Relaxed structures: P-6m2 TaN(10-10) on Pm-3m LaPd3(100)

2 cells of TaN(10-10) on 1 of LaPd3(100), with [1-21-3] along [010]; the film is strained by +2.7% and +0.9% in the plane and −0.5% along its normal. The learned potential PET-MAD placed the film on the substrate, for up to three pairs of terminations. DFT then relaxed up to 6 Å on each side of the interface, with the rest of the substrate held and the rest of the film rigid, and the same atoms of each slab alone.

The interface (3 La, 10 N, 9 Pd and 10 Ta atoms), relaxed in r2SCAN+rVV10:
32
Lattice="4.1837 0 0 0 4.1837 0 0 0 38.4" pbc="T T F"
Pd 4.179 2.089 7.521
Pd 2.089 4.179 7.52
La 0 4.183 9.439
Pd 2.09 2.09 9.542
Pd 0.002 2.092 11.6
Pd 2.091 4.183 11.599
La 0.002 0.001 13.635
Pd 2.094 2.093 13.667
Pd 2.096 0.002 15.767
Pd 0.004 2.094 15.767
La 0.006 0.003 17.776
Pd 2.098 2.095 17.98
N 2.103 2.097 20.142
N 0.011 0.005 20.181
Ta 2.103 0.006 20.824
Ta 0.011 2.097 20.825
N 3.146 1.055 22.522
N 1.061 3.14 22.522
Ta 1.057 1.052 23.359
Ta 3.149 3.143 23.359
N 0.012 0.006 25.042
N 2.104 2.098 25.042
Ta 2.102 0.006 25.883
Ta 0.01 2.098 25.883
N 3.144 1.053 27.556
N 1.052 3.145 27.556
Ta 1.055 1.055 28.405
Ta 3.147 3.146 28.405
N 0.008 0.01 30.09
N 2.1 2.102 30.09
Ta 2.102 0.012 30.873
Ta 0.01 2.104 30.873

The strained slab of P-6m2 TaN(10-10) alone (10 N and 10 Ta atoms), relaxed in r2SCAN+rVV10:
20
Lattice="4.1837 0 0 0 4.1837 0 0 0 24" pbc="T T F"
N 0.013 0.008 6.678
N 2.104 2.1 6.678
Ta 2.105 0.009 7.258
Ta 0.013 2.101 7.258
N 3.15 1.054 9.018
N 1.058 3.146 9.018
Ta 1.058 1.054 9.835
Ta 3.15 3.146 9.835
N 0.012 0.008 11.522
N 2.104 2.1 11.522
Ta 2.103 0.008 12.363
Ta 0.011 2.1 12.363
N 3.145 1.055 14.035
N 1.053 3.147 14.035
Ta 1.055 1.057 14.885
Ta 3.147 3.149 14.885
N 0.008 0.013 16.57
N 2.1 2.104 16.57
Ta 2.102 0.015 17.352
Ta 0.01 2.106 17.352

The interface (3 La, 10 N, 9 Pd and 10 Ta atoms), relaxed in r2SCAN+rVV10:
32
Lattice="4.1837 0 0 0 4.1837 0 0 0 38.4" pbc="T T F"
La 0 0.001 7.552
Pd 2.091 2.087 7.935
Pd 0.001 2.091 9.757
Pd 2.091 4.181 9.756
Pd 2.089 2.091 11.871
La 4.179 4.182 11.887
Pd 2.086 0.004 13.95
Pd 4.179 2.096 13.95
La 4.178 0.009 16.045
Pd 2.087 2.099 16.016
Pd 2.083 0.046 18.077
Pd 4.166 2.11 18.076
N 0.029 2.05 20.159
N 2.117 4.137 20.158
Ta 2.117 2.049 20.711
Ta 0.025 4.142 20.735
N 1.07 1.002 22.463
N 3.166 3.098 22.463
Ta 3.164 1.003 23.286
Ta 1.072 3.096 23.286
N 0.026 2.05 24.971
N 2.118 4.142 24.971
Ta 2.116 2.051 25.811
Ta 0.025 4.143 25.811
N 1.067 1.006 27.484
N 3.159 3.098 27.484
Ta 3.161 1.007 28.333
Ta 1.069 3.099 28.333
N 0.022 2.055 30.018
N 2.114 4.147 30.018
Ta 2.116 2.057 30.801
Ta 0.024 4.149 30.801
